Relaxed crystal structures

Y4O4TeF2 (I4/mmm), relaxed in r2SCAN:
{"group": "I4/mmm", "cell": {"a": 3.874, "c": 23.405}, "sites": [["Te", "2a", 0, 0, 0], ["Y", "4e", 0, 0, 0.4131], ["Y", "4e", 0, 0, 0.1828], ["O", "8g", 0, 0.5, 0.1345], ["F", "4d", 0, 0.5, 0.25]]}

La2Y2O4TeF2 (I4/mmm), relaxed in r2SCAN:
{"group": "I4/mmm", "cell": {"a": 3.965, "c": 24.265}, "sites": [["Te", "2a", 0, 0, 0], ["La", "4e", 0, 0, 0.4126], ["Y", "4e", 0, 0, 0.1856], ["O", "8g", 0, 0.5, 0.1398], ["F", "4d", 0, 0.5, 0.25]]}

CaY4O4TeF4 (P4/mmm), relaxed in r2SCAN:
{"group": "P4/mmm", "cell": {"a": 3.869, "c": 14.421}, "sites": [["Te", "1a", 0, 0, 0], ["Y", "2h", 0.5, 0.5, 0.1411], ["Y", "2g", 0, 0, 0.297], ["O", "4i", 0, 0.5, 0.2184], ["F", "4i", 0, 0.5, 0.406], ["Ca", "1d", 0.5, 0.5, 0.5]]}

Y4O4TeF2 (R-3m), relaxed in r2SCAN:
{"group": "R-3m", "cell": {"a": 3.851, "c": 40.441}, "sites": [["Te", "3a", 0, 0, 0], ["Y", "6c", 0, 0, 0.3881], ["Y", "6c", 0, 0, 0.209], ["O", "6c", 0, 0, 0.2649], ["O", "6c", 0, 0, 0.4443], ["F", "6c", 0, 0, 0.1498]]}

La4O4TeF2 (I4/mmm), relaxed in r2SCAN:
{"group": "I4/mmm", "cell": {"a": 4.099, "c": 24.85}, "sites": [["Te", "2a", 0, 0, 0], ["La", "4e", 0, 0, 0.4156], ["La", "4e", 0, 0, 0.1834], ["O", "8g", 0, 0.5, 0.1336], ["F", "4d", 0, 0.5, 0.25]]}

Ca2Y4O4TeF6 (I4/mmm), relaxed in r2SCAN:
{"group": "I4/mmm", "cell": {"a": 3.867, "c": 34.278}, "sites": [["Te", "2a", 0, 0, 0], ["Y", "4e", 0, 0, 0.4407], ["Y", "4e", 0, 0, 0.125], ["Ca", "4e", 0, 0, 0.2895], ["O", "8g", 0, 0.5, 0.0919], ["F", "8g", 0, 0.5, 0.1708], ["F", "4d", 0, 0.5, 0.25]]}

YSnO2F (P4/nmm), relaxed in r2SCAN:
{"group": "P4/nmm", "origin": 2, "cell": {"a": 3.837, "c": 10.35}, "sites": [["F", "2a", 0.75, 0.25, 0], ["Y", "2c", 0.25, 0.25, 0.152], ["O", "4f", 0.75, 0.25, 0.2633], ["Sn", "2c", 0.25, 0.25, 0.6277]]}

Y3ZnPO3F2 (R-3m), relaxed in r2SCAN:
{"group": "R-3m", "cell": {"a": 3.833, "c": 67.97}, "sites": [["Y", "6c", 0, 0, 0.3127], ["Y", "6c", 0, 0, 0.0713], ["Y", "6c", 0, 0, 0.4461], ["O", "6c", 0, 0, 0.346], ["O", "6c", 0, 0, 0.4127], ["O", "6c", 0, 0, 0.1045], ["F", "6c", 0, 0, 0.0359], ["F", "6c", 0, 0, 0.2773], ["P", "6c", 0, 0, 0.1911], ["Zn", "6c", 0, 0, 0.1536]]}

Lu3ZnPO3F2 (R-3m), relaxed in r2SCAN:
{"group": "R-3m", "cell": {"a": 3.767, "c": 66.816}, "sites": [["Lu", "6c", 0, 0, 0.3129], ["Lu", "6c", 0, 0, 0.0711], ["Lu", "6c", 0, 0, 0.4456], ["O", "6c", 0, 0, 0.346], ["O", "6c", 0, 0, 0.4123], ["O", "6c", 0, 0, 0.1042], ["F", "6c", 0, 0, 0.0358], ["F", "6c", 0, 0, 0.2776], ["P", "6c", 0, 0, 0.1919], ["Zn", "6c", 0, 0, 0.1537]]}

Y3ZnPO3F2 (P4/nmm), relaxed in r2SCAN:
{"group": "P4/nmm", "origin": 2, "cell": {"a": 3.85, "c": 19.593}, "sites": [["O", "2a", 0.75, 0.25, 0], ["Y", "2c", 0.25, 0.25, 0.0585], ["F", "4f", 0.75, 0.25, 0.1388], ["Y", "2c", 0.25, 0.25, 0.7809], ["O", "4f", 0.75, 0.25, 0.2772], ["Y", "2c", 0.25, 0.25, 0.3348], ["P", "2c", 0.25, 0.25, 0.5773], ["Zn", "2b", 0.75, 0.25, 0.5]]}

Y3ZnPO3F2 (R-3m), relaxed in r2SCAN:
{"group": "R-3m", "cell": {"a": 3.833, "c": 135.94}, "sites": [["Y", "6c", 0, 0, 0.3438], ["Y", "6c", 0, 0, 0.3977], ["Y", "6c", 0, 0, 0.0851], ["Y", "6c", 0, 0, 0.2229], ["Y", "6c", 0, 0, 0.4644], ["Y", "6c", 0, 0, 0.1564], ["O", "6c", 0, 0, 0.3271], ["O", "6c", 0, 0, 0.0685], ["O", "6c", 0, 0, 0.4144], ["O", "6c", 0, 0, 0.4477], ["O", "6c", 0, 0, 0.2063], ["O", "6c", 0, 0, 0.173], ["F", "6c", 0, 0, 0.2406], ["F", "6c", 0, 0, 0.1028], ["F", "6c", 0, 0, 0.1387], ["F", "6c", 0, 0, 0.4821], ["P", "6c", 0, 0, 0.0252], ["P", "6c", 0, 0, 0.2837], ["Zn", "6c", 0, 0, 0.3025], ["Zn", "6c", 0, 0, 0.0439]]}
